Relaxed structures from a DFT study of an interstitial O2 molecule in amorphous In-Zn oxide (In:Zn = 2:1)

They can include metastable forms and reference structures, such as a clean host or a free molecule. Learned potentials proposed many of the starting structures, and made any amorphous part.

A periodic cell (In48O98Zn24, net moment 2 μB), relaxed in r2SCAN:
170
Lattice="12.9793 0 0 0 12.9793 0 0 0 12.9793" pbc="T T T"
O 10.572 5.182 0.089
In 7.408 1.582 0.243
Zn 10.345 3.269 0.391
O 0.34 1.769 0.512
In 4.285 7.638 0.531
In 12.55 11.01 0.458
In 10.321 8.663 0.574
O 10.925 12.484 0.564
O 4.739 5.62 0.658
O 2.191 7.019 0.662
Zn 7.678 6.816 0.751
O 12.075 7.291 0.806
Zn 7.121 9.953 0.807
O 8.975 10.437 0.78
O 5.307 1.363 0.923
O 8.531 3.1 1.018
In 2.687 4.901 1.068
O 6.304 8.201 1.067
O 3.985 9.683 1.133
Zn 1.879 0.578 1.28
O 7.77 0.112 1.716
In 5.678 12.38 1.809
Zn 0.706 7.366 1.948
O 9.282 7.39 1.93
O 11.428 9.896 1.886
O 0.761 12.025 1.922
In 0.274 3.208 1.999
In 2.312 10.526 2.023
O 11.193 3.745 2.194
In 10.865 5.941 2.212
O 3.495 12.46 2.245
In 9.726 11.919 2.264
O 2.116 2.081 2.522
O 1.03 5.155 2.525
O 7.269 5.734 2.526
Zn 8.312 4.114 2.607
O 6.443 10.618 2.703
In 4.22 2.037 2.758
O 3.877 4.104 2.773
In 5.259 5.611 2.827
O 3.97 7.292 2.948
In 5.09 9.081 2.934
O 1.178 8.992 3.032
O 9.899 0.851 3.381
O 12.159 7.095 3.512
Zn 12.811 12.806 3.495
O 5.699 0.725 3.572
O 12.682 1.828 3.615
In 7.779 0.93 3.807
In 12.076 9.358 3.753
In 8.354 7.161 3.899
O 11.42 11.564 3.947
In 10.752 2.645 4.019
O 9.624 5.457 3.989
O 3.513 10.209 3.998
O 8.572 11.766 4.053
Zn 3.165 12.375 4.139
O 8.331 3.021 4.218
Zn 2.598 8.217 4.273
O 6.477 8.225 4.312
In 0.432 5.696 4.485
In 7.454 10.16 4.586
O 9.194 8.952 4.683
In 1.386 2.132 4.835
O 3.529 2.077 4.849
O 5.582 4.977 4.848
O 1.299 12.913 4.837
O 11.928 4.232 5.025
In 10.122 12.51 5.328
O 1.671 4.262 5.415
Zn 7.566 4.451 5.358
In 3.765 4.118 5.554
O 1.426 7.21 5.636
O 6.031 2.123 5.75
O 3.962 8.214 5.823
O 12.046 9.306 5.793
O 10.742 1.514 5.924
O 7.684 6.337 5.884
O 8.134 0.542 6.03
In 10.422 5.175 6.036
In 5.62 6.906 5.956
O 3.552 12.319 6.036
In 4.067 10.278 6.129
O 6.24 10.707 6.211
Zn 4.156 1.167 6.472
O 6.465 2.96 6.545
In 10.127 9.143 6.548
Zn 0.5 8.604 6.793
In 1.465 12.151 6.802
O 10.199 7.037 6.912
O 0.813 2.248 6.994
O 8.866 4.067 6.992
O 4.125 5.649 7.006
Zn 2.829 7.081 7.03
O 1.894 10.084 7.025
O 9.947 11.215 6.964
Zn 6.824 12.551 7.067
In 9.119 2.006 7.218
Zn 0.681 4.286 7.229
Zn 12.102 1.422 7.3
O 3.606 2.906 7.356
Zn 8.11 7.109 7.631
O 12.592 12.55 7.651
O 5.343 0.609 7.875
O 11.828 4.763 7.859
O 6.059 7.606 7.911
O 8.465 9.116 8.012
In 6.416 9.703 8.227
O 4.379 10.414 8.28
O 0.06 7.705 8.486
O 2.294 0.01 8.634
O 10.809 1.925 8.688
In 2.112 2.132 8.722
O 1.886 4.855 8.714
In 11.162 6.668 8.73
In 4.101 4.437 8.802
O 7.103 11.635 8.802
O 8.025 1.411 8.891
O 6.226 3.956 8.919
Zn 8.065 4.495 8.864
O 2.955 7.773 8.9
In 9.159 11.222 8.852
In 2.474 9.799 9.101
In 4.239 12.348 9.203
O 8.76 6.37 9.367
Zn 1.389 6.558 9.445
In 6.072 1.95 9.462
O 10.564 8.608 9.472
In 11.582 3.568 9.747
In 12.551 12.293 9.656
O 0.609 10.44 9.773
In 4.895 7.545 9.874
O 3.808 2.462 10.005
O 0.51 2.502 10.099
O 10.47 12.383 10.093
O 9.312 3.75 10.196
In 8.533 8.439 10.315
O 6.43 8.868 10.262
In 9.459 1.516 10.401
In 12.335 8.949 10.407
O 11.486 5.547 10.518
O 4.498 5.633 10.484
O 5.449 0.227 10.675
O 3.325 11.053 10.691
O 8.49 10.541 10.771
O 0.647 7.414 11.14
Zn 6.923 11.908 11.052
In 9.265 5.507 11.432
O 6.276 2.667 11.647
O 3.841 8.437 11.596
O 0.03 12.473 11.649
Zn 1.909 11.869 11.712
O 8.341 0.311 11.765
O 10.919 2.289 11.757
In 1.502 2.646 11.93
In 4.38 1.597 12.007
In 5.567 4.62 11.956
O 11.346 9.926 12.033
In 9.751 11.551 12.047
O 9.199 7.61 12.09
Zn 4.495 10.261 12.118
O 7.348 5.606 12.248
Zn 1.902 8.416 12.241
O 2.549 0.648 12.346
In 12.516 5.917 12.31
Zn 11.931 0.884 12.565
O 3.367 3.42 12.636
O 6.013 11.264 12.77
O 0.803 4.407 12.916
O 1.478 10.209 12.926

A periodic cell (In48O98Zn24, net moment 2 μB), relaxed in HSE06:
170
Lattice="12.9793 0 0 0 12.9793 0 0 0 12.9793" pbc="T T T"
O 10.559 5.176 0.09
In 7.381 1.566 0.229
Zn 10.338 3.268 0.389
O 0.325 1.777 0.522
In 4.295 7.627 0.529
In 12.55 10.999 0.467
O 4.746 5.618 0.628
In 10.326 8.654 0.585
O 10.92 12.46 0.562
O 2.204 7.008 0.669
Zn 7.678 6.824 0.757
O 12.063 7.264 0.808
Zn 7.119 9.97 0.812
O 8.987 10.438 0.796
O 5.289 1.343 0.907
O 8.519 3.065 0.989
In 2.692 4.896 1.046
O 6.303 8.208 1.063
O 3.974 9.66 1.133
Zn 1.882 0.572 1.277
O 7.76 0.117 1.714
In 5.668 12.391 1.816
Zn 0.702 7.349 1.941
O 9.288 7.38 1.941
O 11.467 9.854 1.877
O 0.765 12.012 1.924
In 0.281 3.204 2.011
In 2.312 10.512 2.012
O 11.195 3.751 2.207
In 10.857 5.934 2.231
O 3.497 12.425 2.245
In 9.702 11.954 2.257
O 2.121 2.056 2.534
O 1.055 5.121 2.538
O 7.258 5.725 2.54
Zn 8.267 4.087 2.554
O 3.902 4.088 2.701
O 6.42 10.628 2.702
In 4.212 2.042 2.766
In 5.248 5.602 2.822
O 3.988 7.286 2.942
In 5.089 9.076 2.922
O 1.185 8.986 3.024
O 9.889 0.869 3.383
O 12.181 7.073 3.501
Zn 12.816 12.803 3.503
O 5.709 0.757 3.55
O 12.695 1.84 3.631
In 12.103 9.348 3.737
In 7.781 0.939 3.798
In 8.344 7.171 3.898
O 11.398 11.573 3.924
In 10.77 2.643 4.027
O 9.617 5.489 4.028
O 3.517 10.186 4.001
O 8.559 11.776 4.046
Zn 3.144 12.352 4.134
O 8.31 3.031 4.182
Zn 2.608 8.215 4.275
O 6.473 8.233 4.297
In 0.44 5.681 4.48
In 7.437 10.17 4.569
O 9.153 8.958 4.693
In 1.399 2.134 4.844
O 5.549 4.987 4.847
O 3.529 2.103 4.865
O 1.294 12.919 4.86
O 11.913 4.247 5.029
Zn 7.614 4.496 5.302
In 10.106 12.505 5.318
O 1.673 4.263 5.42
In 3.757 4.123 5.596
O 1.431 7.201 5.634
O 6.042 2.194 5.725
O 3.969 8.214 5.83
O 12.031 9.282 5.763
O 10.746 1.492 5.925
O 7.667 6.355 5.887
O 8.137 0.561 6.026
In 5.617 6.908 5.954
O 3.555 12.297 6.019
In 10.426 5.189 6.052
In 4.08 10.271 6.127
O 6.246 10.701 6.204
Zn 4.09 1.151 6.511
In 10.117 9.147 6.521
O 6.465 2.932 6.565
Zn 0.49 8.599 6.784
In 1.482 12.15 6.811
O 10.2 7.047 6.926
O 0.82 2.257 7.007
O 8.869 4.054 6.971
O 4.144 5.65 7.028
Zn 2.841 7.077 7.036
O 1.89 10.09 7.031
O 9.963 11.214 6.963
Zn 6.824 12.556 7.059
In 9.14 2.002 7.223
Zn 0.689 4.29 7.248
Zn 12.111 1.411 7.306
O 3.605 2.915 7.375
Zn 8.107 7.122 7.639
O 12.635 12.558 7.688
O 5.358 0.624 7.867
O 11.824 4.774 7.868
O 6.058 7.632 7.894
O 8.485 9.131 8.02
In 6.428 9.707 8.223
O 4.39 10.424 8.272
O 0.053 7.707 8.486
O 2.362 0.044 8.582
O 10.813 1.928 8.694
In 2.111 2.143 8.74
O 1.907 4.887 8.707
In 11.168 6.675 8.735
In 4.111 4.437 8.821
In 9.153 11.202 8.843
O 7.116 11.632 8.789
O 8.035 1.448 8.899
Zn 8.068 4.478 8.869
O 2.959 7.8 8.906
O 6.224 3.946 8.951
In 2.478 9.817 9.089
In 4.265 12.351 9.192
O 8.743 6.371 9.375
In 6.071 1.951 9.467
Zn 1.392 6.579 9.454
O 10.57 8.576 9.516
In 11.572 3.576 9.742
In 12.51 12.235 9.665
O 0.603 10.417 9.771
In 4.894 7.561 9.865
O 3.804 2.474 10.006
O 0.519 2.555 10.104
O 10.452 12.358 10.084
O 9.331 3.758 10.203
O 6.442 8.854 10.239
In 8.538 8.436 10.326
In 9.461 1.519 10.402
In 12.337 8.935 10.428
O 11.489 5.546 10.518
O 4.532 5.652 10.476
O 5.443 0.242 10.67
O 3.322 11.06 10.671
O 8.493 10.537 10.769
Zn 6.926 11.921 11.064
O 0.636 7.413 11.156
In 9.275 5.518 11.428
O 3.853 8.43 11.604
O 0.019 12.464 11.635
O 6.249 2.676 11.664
Zn 1.905 11.872 11.706
O 8.345 0.313 11.763
O 10.91 2.266 11.759
In 1.47 2.653 11.945
In 5.607 4.644 11.934
In 4.355 1.619 12.002
O 11.35 9.923 12.043
In 9.75 11.531 12.048
O 9.198 7.618 12.101
Zn 4.482 10.26 12.122
O 2.537 0.653 12.34
O 7.379 5.596 12.262
In 12.498 5.904 12.315
Zn 1.912 8.405 12.25
Zn 11.93 0.868 12.57
O 3.318 3.409 12.629
O 6.005 11.264 12.77
O 0.785 4.414 12.926
O 1.474 10.21 12.925

A periodic cell (In48O98Zn24, charge -1, net moment 1 μB), relaxed in r2SCAN:
170
Lattice="12.9793 0 0 0 12.9793 0 0 0 12.9793" pbc="T T T"
In 7.382 1.622 0.257
Zn 10.318 3.315 0.313
O 0.312 1.717 0.424
In 12.518 10.978 0.372
O 2.163 6.978 0.549
In 4.218 7.655 0.502
O 10.905 12.524 0.541
O 4.75 5.654 0.625
In 10.301 8.629 0.656
Zn 7.596 6.797 0.842
O 5.299 1.343 0.934
O 12.052 7.15 0.874
Zn 7.144 9.909 0.852
O 8.987 10.468 0.9
In 2.722 4.893 1.011
O 8.586 3.057 1.068
O 6.243 8.195 1.091
O 3.975 9.667 1.122
Zn 1.871 0.508 1.239
O 7.675 0.151 1.743
In 5.612 12.289 1.746
O 11.564 9.782 1.845
In 0.346 3.19 1.907
Zn 0.753 7.287 1.893
O 0.717 11.979 1.87
In 2.273 10.478 1.993
O 11.268 3.75 2.072
O 9.351 7.34 2.08
O 3.439 12.362 2.125
In 9.621 12.115 2.248
In 10.88 5.867 2.259
O 2.147 2.034 2.471
O 1.041 5.197 2.518
Zn 8.162 4.047 2.641
O 7.218 5.771 2.558
O 3.878 4.082 2.665
O 6.459 10.582 2.714
In 4.257 2.046 2.758
In 5.213 5.608 2.832
O 3.924 7.279 2.928
In 5.088 9.056 2.927
O 1.187 8.875 3.02
O 9.667 1.084 3.436
O 12.734 1.785 3.522
Zn 12.83 12.729 3.455
O 5.454 0.468 3.622
O 12.023 7.025 3.661
In 12.078 9.22 3.719
O 11.262 11.676 3.788
In 7.529 0.934 3.856
In 10.894 2.641 3.945
O 9.491 5.166 3.946
O 7.261 3.007 3.996
In 8.335 7.081 3.96
O 3.528 10.195 3.987
O 8.464 11.839 4.041
Zn 3.406 12.338 4.071
Zn 2.581 8.163 4.275
O 6.464 8.223 4.336
In 0.434 5.666 4.484
In 7.518 10.124 4.622
In 1.449 2.044 4.767
O 3.608 2.117 4.837
O 1.332 12.858 4.762
O 11.887 4.233 4.927
O 5.426 5.057 4.881
O 9.16 8.825 4.943
In 10.04 12.542 5.269
O 1.646 4.182 5.373
Zn 7.283 4.324 5.396
In 3.726 4.109 5.646
O 1.373 7.159 5.669
O 12.12 9.407 5.74
O 3.87 8.18 5.817
O 10.778 1.472 5.899
O 7.62 6.268 5.856
O 7.998 0.678 6.025
In 10.337 5.106 5.983
In 5.559 6.931 5.98
O 3.577 12.29 6
In 4.054 10.234 6.125
O 6.251 10.675 6.22
Zn 4.239 1.152 6.408
In 10.325 9.219 6.739
In 1.473 12.102 6.727
O 8.717 3.937 6.785
Zn 0.46 8.555 6.834
O 9.541 11.214 6.772
O 0.814 2.132 6.931
O 10.182 6.958 7.018
Zn 6.839 12.478 6.996
O 4.107 5.65 7.078
Zn 2.757 7.027 7.075
O 1.859 10.033 7.058
In 9.158 1.955 7.184
Zn 0.664 4.167 7.178
Zn 12.115 1.297 7.317
O 3.596 2.828 7.358
Zn 8.191 7.309 7.367
O 12.587 12.434 7.601
O 11.765 4.514 7.672
O 5.39 0.574 7.819
O 5.93 7.78 7.864
O 8.494 9.009 8.298
In 6.424 9.781 8.269
O 4.36 10.405 8.256
O 12.823 7.578 8.446
O 2.313 12.909 8.546
O 1.869 4.789 8.621
O 10.77 1.844 8.674
In 2.095 2.017 8.676
O 6.103 3.807 8.679
Zn 8.007 4.094 8.788
In 4.038 4.39 8.821
O 7.707 6.088 8.842
In 11.157 6.219 8.773
O 11.089 10.016 8.788
O 7.223 11.703 8.78
O 2.842 7.686 8.925
In 9.249 11.111 8.855
O 8.07 1.937 9.022
In 2.475 9.735 9.125
In 4.217 12.323 9.158
In 5.966 1.906 9.42
Zn 1.169 6.397 9.486
In 12.356 11.76 9.521
In 11.679 3.396 9.77
O 9.661 4.53 9.784
In 4.835 7.532 9.815
O 3.756 2.38 10.005
O 0.676 10.179 9.996
O 0.558 2.335 10.09
O 7.381 6.525 10.082
In 12.048 8.766 10.24
O 10.393 12.387 10.156
O 12.403 5.245 10.296
O 10.276 7.418 10.26
O 6.207 9.049 10.316
In 9.483 1.294 10.38
O 4.519 5.603 10.469
In 8.306 8.528 10.523
O 5.444 0.191 10.641
O 3.339 11.058 10.671
O 8.422 10.569 10.837
O 0.538 7.465 11.142
Zn 6.899 11.902 11.08
In 9.221 5.776 11.466
O 12.904 12.343 11.522
O 10.834 2.308 11.634
O 6.257 2.651 11.622
O 3.776 8.418 11.552
Zn 1.83 11.822 11.611
O 8.293 0.299 11.81
In 1.553 2.601 11.888
In 4.376 1.549 12.006
In 5.576 4.617 11.96
O 11.219 9.832 12.004
Zn 4.538 10.207 12.025
Zn 1.827 8.464 12.129
In 9.716 11.501 12.114
O 2.534 0.601 12.299
In 12.6 5.882 12.277
Zn 11.953 0.847 12.385
O 8.774 7.77 12.425
O 7.446 5.355 12.473
O 3.416 3.408 12.581
O 10.63 5.176 12.84
O 6.014 11.22 12.783
O 1.465 10.201 12.927
O 0.857 4.334 12.96

A periodic cell (In48O98Zn24, charge -1, net moment 1 μB), relaxed in HSE06:
170
Lattice="12.9793 0 0 0 12.9793 0 0 0 12.9793" pbc="T T T"
O 0.836 4.33 0.006
In 7.365 1.621 0.258
Zn 10.311 3.312 0.328
O 0.292 1.714 0.447
In 12.509 10.969 0.396
O 2.195 6.937 0.518
In 4.237 7.631 0.481
O 10.893 12.503 0.546
O 4.771 5.639 0.58
In 10.3 8.637 0.674
Zn 7.603 6.813 0.832
O 5.284 1.333 0.917
O 12.06 7.127 0.9
Zn 7.133 9.934 0.857
O 8.988 10.475 0.912
In 2.745 4.867 0.967
O 8.57 3.05 1.057
O 6.242 8.205 1.073
O 3.952 9.63 1.113
Zn 1.878 0.499 1.243
O 7.668 0.162 1.747
In 5.606 12.308 1.758
In 0.355 3.193 1.92
Zn 0.799 7.211 1.872
O 11.571 9.764 1.874
O 0.724 11.959 1.884
In 2.269 10.455 1.982
O 11.276 3.752 2.092
O 9.358 7.347 2.089
O 3.439 12.329 2.133
In 10.872 5.86 2.271
In 9.601 12.141 2.255
O 2.151 2.021 2.475
O 1.073 5.183 2.539
Zn 8.145 4.049 2.629
O 3.909 4.064 2.59
O 7.203 5.78 2.553
O 6.426 10.589 2.713
In 4.249 2.046 2.762
In 5.206 5.597 2.821
O 3.939 7.267 2.907
In 5.078 9.049 2.904
O 1.206 8.822 2.991
O 9.633 1.131 3.45
O 12.756 1.808 3.542
Zn 12.83 12.735 3.461
O 5.46 0.504 3.604
O 12.014 6.972 3.689
In 12.138 9.109 3.691
O 11.214 11.765 3.756
In 7.519 0.958 3.858
In 10.913 2.63 3.96
O 7.238 3.022 3.988
O 9.48 5.194 3.951
In 8.309 7.082 3.951
O 3.512 10.165 3.984
O 8.437 11.842 4.042
Zn 3.341 12.311 4.069
Zn 2.601 8.145 4.273
O 6.445 8.23 4.314
In 0.439 5.637 4.494
In 7.482 10.131 4.612
In 1.453 2.046 4.794
O 3.597 2.131 4.845
O 1.321 12.864 4.79
O 11.869 4.233 4.936
O 5.38 5.067 4.871
O 9.066 8.803 5.035
In 10.006 12.558 5.259
O 1.649 4.177 5.391
Zn 7.278 4.333 5.381
In 3.721 4.107 5.68
O 1.372 7.146 5.666
O 12.107 9.38 5.696
O 7.587 6.265 5.831
O 3.868 8.181 5.825
O 10.781 1.453 5.912
O 8.001 0.684 6.027
In 10.334 5.115 5.98
In 5.546 6.932 5.976
O 3.575 12.274 5.987
In 4.059 10.229 6.124
O 6.24 10.673 6.219
Zn 4.22 1.142 6.419
In 10.336 9.253 6.729
In 1.488 12.11 6.749
O 8.733 3.921 6.767
Zn 0.451 8.552 6.82
O 9.596 11.243 6.791
O 0.823 2.134 6.955
O 10.194 6.958 7.009
Zn 6.839 12.481 7.001
O 4.119 5.647 7.092
Zn 2.761 7.016 7.082
O 1.849 10.045 7.058
In 9.169 1.948 7.185
Zn 0.673 4.165 7.212
Zn 12.119 1.288 7.334
Zn 8.208 7.383 7.268
O 3.603 2.833 7.371
O 11.769 4.531 7.679
O 12.633 12.444 7.657
O 5.393 0.577 7.824
O 5.923 7.791 7.848
O 8.495 9.028 8.3
In 6.42 9.777 8.269
O 4.356 10.412 8.254
O 12.817 7.586 8.451
O 2.365 12.936 8.526
O 1.896 4.818 8.628
O 10.769 1.857 8.684
In 2.11 2.024 8.694
O 6.118 3.811 8.714
Zn 8.035 4.064 8.771
In 4.057 4.392 8.835
O 7.793 6.108 8.773
In 11.164 6.226 8.767
O 11.081 10.012 8.8
O 7.224 11.685 8.771
O 2.831 7.719 8.924
In 9.241 11.105 8.859
O 8.078 1.902 9.018
In 2.46 9.76 9.112
In 4.238 12.32 9.164
In 5.97 1.908 9.418
Zn 1.152 6.404 9.5
In 12.334 11.741 9.542
In 11.664 3.409 9.779
O 9.679 4.534 9.8
In 4.804 7.572 9.793
O 3.78 2.392 9.991
O 7.479 6.498 9.968
O 0.664 10.172 9.99
O 0.567 2.369 10.089
O 10.278 7.417 10.246
In 12.042 8.761 10.248
O 10.378 12.377 10.159
O 12.399 5.25 10.307
O 6.217 9.026 10.301
In 9.487 1.285 10.381
O 4.603 5.633 10.441
In 8.301 8.54 10.519
O 5.441 0.208 10.64
O 3.326 11.062 10.661
O 8.419 10.573 10.845
Zn 6.897 11.92 11.109
O 0.516 7.468 11.161
In 9.273 5.782 11.474
O 12.887 12.331 11.528
O 10.827 2.295 11.636
O 6.244 2.67 11.639
O 3.777 8.418 11.554
Zn 1.817 11.824 11.616
O 8.295 0.309 11.819
In 1.505 2.586 11.909
In 5.666 4.659 11.924
In 4.357 1.579 11.998
O 11.22 9.829 12.026
Zn 4.503 10.217 12.049
Zn 1.832 8.457 12.131
In 9.714 11.488 12.12
O 2.526 0.603 12.298
In 12.6 5.875 12.288
Zn 11.938 0.833 12.405
O 8.803 7.782 12.405
O 7.497 5.392 12.451
O 3.348 3.383 12.555
O 5.992 11.231 12.795
O 10.647 5.169 12.854
O 1.448 10.197 12.934

A periodic cell (In48O98Zn24, charge -2), relaxed in r2SCAN:
170
Lattice="12.9793 0 0 0 12.9793 0 0 0 12.9793" pbc="T T T"
In 7.366 1.643 0.248
Zn 10.388 3.235 0.343
O 0.364 1.72 0.445
In 12.507 10.97 0.391
In 4.186 7.686 0.535
O 2.112 7.045 0.625
In 10.271 8.624 0.604
O 10.907 12.521 0.562
O 4.643 5.685 0.666
O 12.015 7.167 0.808
Zn 7.137 9.928 0.828
O 5.279 1.359 0.932
Zn 7.56 6.833 0.852
O 8.974 10.485 0.866
O 8.597 3.081 1.022
In 2.647 4.939 1.044
O 6.217 8.229 1.109
O 3.967 9.701 1.132
Zn 1.89 0.507 1.236
O 7.657 0.173 1.74
In 5.602 12.301 1.73
O 11.537 9.757 1.83
In 0.352 3.167 1.933
Zn 0.649 7.375 1.914
O 0.705 11.993 1.872
In 2.257 10.491 2.006
O 11.285 3.731 2.087
O 9.351 7.355 2.084
O 3.431 12.357 2.117
In 10.859 5.859 2.205
In 9.605 12.123 2.228
O 2.15 2.012 2.506
O 1.019 5.146 2.524
Zn 8.147 4.07 2.592
O 7.198 5.798 2.578
O 3.842 4.098 2.694
O 6.457 10.604 2.706
In 4.26 2.071 2.769
In 5.193 5.614 2.834
In 5.098 9.073 2.939
O 3.923 7.307 2.961
O 1.159 8.944 3.054
O 9.662 1.106 3.427
Zn 12.833 12.739 3.468
O 5.428 0.463 3.616
O 12.722 1.79 3.555
O 12.086 7.046 3.552
In 12.006 9.279 3.733
In 7.515 0.945 3.842
O 11.263 11.675 3.784
O 7.194 3.017 3.915
O 9.508 5.133 3.896
In 8.355 7.101 3.949
In 10.882 2.667 3.968
O 3.545 10.203 4
O 8.467 11.851 4.013
Zn 3.445 12.35 4.07
Zn 2.575 8.196 4.281
O 6.477 8.241 4.348
In 0.422 5.676 4.478
In 7.523 10.144 4.611
In 1.445 2.052 4.79
O 9.209 8.889 4.843
O 1.334 12.868 4.778
O 3.608 2.126 4.853
O 5.416 5.055 4.884
O 11.884 4.255 4.973
In 10.027 12.559 5.252
O 1.627 4.198 5.388
Zn 7.277 4.302 5.353
In 3.705 4.122 5.645
O 1.377 7.179 5.65
O 12.097 9.454 5.748
O 7.66 6.245 5.799
O 3.892 8.184 5.838
O 10.762 1.475 5.896
O 7.964 0.677 5.98
In 10.289 5.12 5.982
In 5.575 6.924 5.96
O 3.589 12.287 6.001
In 4.085 10.239 6.132
O 6.274 10.661 6.233
Zn 4.24 1.157 6.413
O 8.696 3.891 6.736
In 10.273 9.253 6.722
In 1.487 12.103 6.736
Zn 0.458 8.593 6.797
O 9.512 11.266 6.783
O 0.792 2.171 6.947
O 10.268 7.034 6.869
Zn 6.872 12.481 7.04
O 4.102 5.656 7.075
Zn 2.753 7.033 7.067
O 1.883 10.04 7.053
In 9.131 1.923 7.195
Zn 0.581 4.189 7.197
Zn 12.098 1.313 7.318
O 3.585 2.839 7.362
Zn 8.13 7.239 7.398
O 12.617 12.468 7.614
O 11.662 4.571 7.714
O 5.382 0.567 7.81
O 6.071 7.662 7.862
O 8.558 9.005 8.234
In 6.473 9.708 8.27
O 4.398 10.349 8.267
O 12.886 7.636 8.424
O 2.354 12.922 8.537
O 6.123 3.814 8.633
O 1.834 4.829 8.603
O 10.769 1.859 8.659
In 2.09 2.021 8.678
In 11.144 6.382 8.711
Zn 7.987 4.131 8.787
In 4.036 4.394 8.807
O 8.666 5.991 8.772
O 11.105 10.1 8.8
O 7.175 11.64 8.811
O 7.999 1.585 8.915
O 2.897 7.688 8.921
In 9.245 11.156 8.886
In 2.488 9.723 9.123
In 4.253 12.288 9.139
In 5.978 1.91 9.405
Zn 1.192 6.438 9.466
In 12.312 11.814 9.532
In 11.623 3.391 9.795
In 4.872 7.513 9.838
O 3.751 2.424 10.008
O 7.892 6.354 9.981
O 0.707 10.243 9.989
O 0.561 2.383 10.084
O 9.345 3.801 10.221
In 12.102 8.837 10.248
O 10.355 12.488 10.17
O 12.219 5.269 10.276
O 10.438 7.534 10.294
O 6.307 8.93 10.297
In 9.415 1.491 10.425
O 4.532 5.588 10.453
In 8.43 8.428 10.499
O 5.434 0.188 10.629
O 3.353 11.052 10.666
O 8.45 10.516 10.838
Zn 6.919 11.899 11.044
O 0.578 7.441 11.11
O 12.911 12.332 11.53
O 6.227 2.641 11.605
In 9.021 5.463 11.582
O 3.786 8.42 11.566
Zn 1.82 11.799 11.583
O 10.944 2.244 11.718
O 8.274 0.326 11.811
In 1.55 2.629 11.886
In 4.367 1.522 11.986
In 5.416 4.558 12.028
O 11.227 9.876 12.008
Zn 1.818 8.451 12.147
Zn 4.502 10.227 12.065
In 9.716 11.552 12.082
In 12.516 5.895 12.224
O 2.525 0.6 12.277
Zn 12.003 0.812 12.421
O 8.779 7.667 12.428
O 3.424 3.425 12.609
O 7.226 5.356 12.578
O 6.007 11.236 12.763
O 0.832 4.371 12.917
O 10.575 5.144 12.892
O 1.458 10.197 12.931
